Relaxed surfaces of Ti9C8Pt2 (R-3m)

Miller indices refer to the conventional cell with roughly a = 3.0 Å, c = 78.7 Å. A slab's termination, or an adsorbate's site, needn't be the most stable one. Unless it was free, the lattice is the bulk crystal's, which may come from another functional.

A (0001) slab (8 C, 2 Pt and 9 Ti atoms), relaxed in r2SCAN:
19
Lattice="3.0473 0 0 -1.5236 2.639 0 0 0 38.5786" pbc="T T F"
Pt 0 0 7.406
Ti 0 1.759 9.384
C 1.524 0.88 10.488
Ti 0 0 11.845
C 0 1.759 13.031
Ti 1.524 0.88 14.307
C 0 0 15.54
Ti 0 1.759 16.793
C 1.524 0.88 18.04
Ti 0 0 19.289
C 0 1.759 20.538
Ti 1.524 0.88 21.786
C 0 0 23.038
Ti 0 1.759 24.271
C 1.524 0.88 25.547
Ti 0 0 26.734
C 0 1.759 28.091
Ti 1.524 0.88 29.195
Pt 0 0 31.172
